Relaxed crystal structures

Nb2WSe2S4 (Cm), relaxed in optB86b-vdW:
{"group": "Cm", "cell": {"a": 5.739, "b": 9.966, "c": 6.471, "beta": 107.19}, "sites": [["Nb", "4b", 0, 0.1651, 0], ["W", "2a", 0.495, 0, 0.0016], ["Se", "4b", 0.255, 0.336, 0.2799], ["S", "2a", 0.0887, 0, 0.7478], ["S", "2a", 0.2548, 0, 0.2524], ["S", "4b", 0.0791, 0.3373, 0.7548]]}

Nb4C2SeCl2 (R3m), relaxed in optB86b-vdW:
{"group": "R3m", "cell": {"a": 3.328, "c": 44.484}, "sites": [["Se", "3a", 0, 0, 0], ["Nb", "3a", 0, 0, 0.7103], ["Nb", "3a", 0, 0, 0.623], ["C", "3a", 0, 0, 0.4015], ["C", "3a", 0, 0, 0.2652], ["Nb", "3a", 0, 0, 0.0922], ["Nb", "3a", 0, 0, 0.9078], ["Cl", "3a", 0, 0, 0.799], ["Cl", "3a", 0, 0, 0.5343]]}

Mg2Nb2CSe2Cl2 (P-3m1), relaxed in optB86b-vdW:
{"group": "P-3m1", "cell": {"a": 3.54, "c": 15.039}, "sites": [["C", "1a", 0, 0, 0], ["Nb", "2d", "1/3", "2/3", 0.0643], ["Se", "2d", "2/3", "1/3", 0.1908], ["Mg", "2c", 0, 0, 0.304], ["Cl", "2d", "1/3", "2/3", 0.3974]]}

Sn2Nb2Se4Cl3 (R3), relaxed in optB86b-vdW:
{"group": "R3", "cell": {"a": 6.94, "c": 41.864}, "sites": [["Nb", "3a", 0, 0, 0.3333], ["Nb", "9b", 0.8412, 0.1588, 0], ["Se", "3a", 0, 0, 0.042], ["Se", "3a", 0, 0, 0.958], ["Se", "9b", 0.5015, 0.0009, 0.0393], ["Se", "9b", 0.4995, 0.001, 0.9606], ["Sn", "3a", 0, 0, 0.4305], ["Sn", "3a", 0, 0, 0.2359], ["Sn", "3a", 0, 0, 0.7666], ["Sn", "3a", 0, 0, 0.5667], ["Cl", "9b", 0.3425, 0.0023, 0.1319], ["Cl", "9b", 0.6586, 0.0018, 0.868]]}

LiGaNb2Se4Cl3 (R3), relaxed in optB86b-vdW:
{"group": "R3", "cell": {"a": 6.918, "c": 38.095}, "sites": [["Nb", "3a", 0, 0, 0.3333], ["Nb", "9b", 0.8236, 0.1767, -0.0001], ["Se", "3a", 0, 0, 0.0413], ["Se", "3a", 0, 0, 0.9585], ["Se", "9b", 0.4981, -0.0002, 0.0446], ["Se", "9b", 0.5016, -0.0009, 0.9552], ["Li", "3a", 0, 0, 0.4323], ["Li", "3a", 0, 0, 0.2324], ["Ga", "3a", 0, 0, 0.1062], ["Ga", "3a", 0, 0, 0.8935], ["Cl", "9b", 0.2676, 0.3211, 0.1274], ["Cl", "9b", 0.6841, 0.7226, 0.8726]]}

Nb2SiSe4Cl3 (R3), relaxed in optB86b-vdW:
{"group": "R3", "cell": {"a": 6.948, "c": 36.258}, "sites": [["Nb", "3a", 0, 0, 0.3333], ["Nb", "9b", 0.8197, 0.18, -0.0006], ["Se", "3a", 0, 0, 0.0423], ["Se", "3a", 0, 0, 0.9565], ["Se", "9b", 0.4969, -0.0015, 0.0467], ["Se", "9b", 0.4999, -0.0044, 0.9526], ["Si", "3a", 0, 0, 0.1075], ["Si", "3a", 0, 0, 0.8911], ["Cl", "9b", 0.2386, 0.301, 0.1272], ["Cl", "9b", 0.7601, 0.6998, 0.8714]]}

Nb3Si2Se6F6 (P321), relaxed in optB86b-vdW:
{"group": "P321", "cell": {"a": 6.061, "c": 11.028}, "sites": [["Nb", "3e", 0.3196, 0, 0], ["Se", "2c", 0, 0, 0.1549], ["Se", "2d", "1/3", "2/3", 0.1451], ["Se", "2d", "2/3", "1/3", 0.1463], ["Si", "2d", "1/3", "2/3", 0.3523], ["F", "6g", 0.1974, 0.383, 0.4008]]}

Nb3Si2Se4S2F6 (P3), relaxed in optB86b-vdW:
{"group": "P3", "cell": {"a": 5.961, "c": 10.458}, "sites": [["Nb", "3d", 0.3407, 0.0069, 0], ["Si", "1a", 0, 0, 0.3464], ["Si", "1b", "1/3", "2/3", 0.6512], ["S", "1a", 0, 0, 0.1414], ["Se", "1a", 0, 0, 0.8403], ["Se", "1b", "1/3", "2/3", 0.1597], ["S", "1b", "1/3", "2/3", 0.8572], ["Se", "1c", "2/3", "1/3", 0.1633], ["Se", "1c", "2/3", "1/3", 0.8369], ["F", "3d", 0.0699, 0.4334, 0.6], ["F", "3d", 0.2603, 0.2384, 0.3971]]}

LiAlNb2Se4Cl3 (R3), relaxed in optB86b-vdW:
{"group": "R3", "cell": {"a": 6.929, "c": 37.916}, "sites": [["Nb", "3a", 0, 0, 0.3333], ["Nb", "9b", 0.8246, 0.1758, -0.0001], ["Se", "3a", 0, 0, 0.0421], ["Se", "3a", 0, 0, 0.9577], ["Se", "9b", 0.4985, 0.0005, 0.0446], ["Se", "9b", 0.5021, -0.0001, 0.9552], ["Li", "3a", 0, 0, 0.4298], ["Li", "3a", 0, 0, 0.2356], ["Al", "3a", 0, 0, 0.1072], ["Al", "3a", 0, 0, 0.8925], ["Cl", "9b", 0.2552, 0.319, 0.1267], ["Cl", "9b", 0.6855, 0.7354, 0.8733]]}

LiAlNb2TeSe3Cl3 (R3), relaxed in optB86b-vdW:
{"group": "R3", "cell": {"a": 7.032, "c": 39.204}, "sites": [["Nb", "3a", 0, 0, 0.3333], ["Nb", "9b", 0.8192, 0.181, -0.0001], ["Te", "3a", 0, 0, 0.0437], ["Te", "3a", 0, 0, 0.9562], ["Se", "9b", 0.498, -0.0021, 0.0433], ["Se", "9b", 0.4999, -0.0024, 0.9566], ["Li", "3a", 0, 0, 0.4283], ["Li", "3a", 0, 0, 0.2379], ["Al", "3a", 0, 0, 0.1113], ["Al", "3a", 0, 0, 0.8885], ["Cl", "9b", 0.2477, 0.3233, 0.1276], ["Cl", "9b", 0.6801, 0.7443, 0.8724]]}

LiAlNb2Se4Cl3 (R3), relaxed in optB86b-vdW:
{"group": "R3", "cell": {"a": 7.029, "c": 38.991}, "sites": [["Nb", "3a", 0, 0, 0.3345], ["Nb", "9b", 0.8054, 0.1915, 0.0029], ["Se", "3a", 0, 0, 0.0392], ["Se", "3a", 0, 0, 0.6208], ["Se", "9b", 0.4926, -0.0052, 0.0469], ["Se", "9b", 0.1628, 0.3249, 0.9632], ["Li", "3a", 0, 0, 0.4331], ["Li", "3a", 0, 0, 0.2441], ["Al", "3a", 0, 0, 0.102], ["Al", "3a", 0, 0, 0.5586], ["Cl", "9b", 0.2542, 0.3084, 0.1236], ["Cl", "9b", 0.408, 0.0122, 0.877]]}
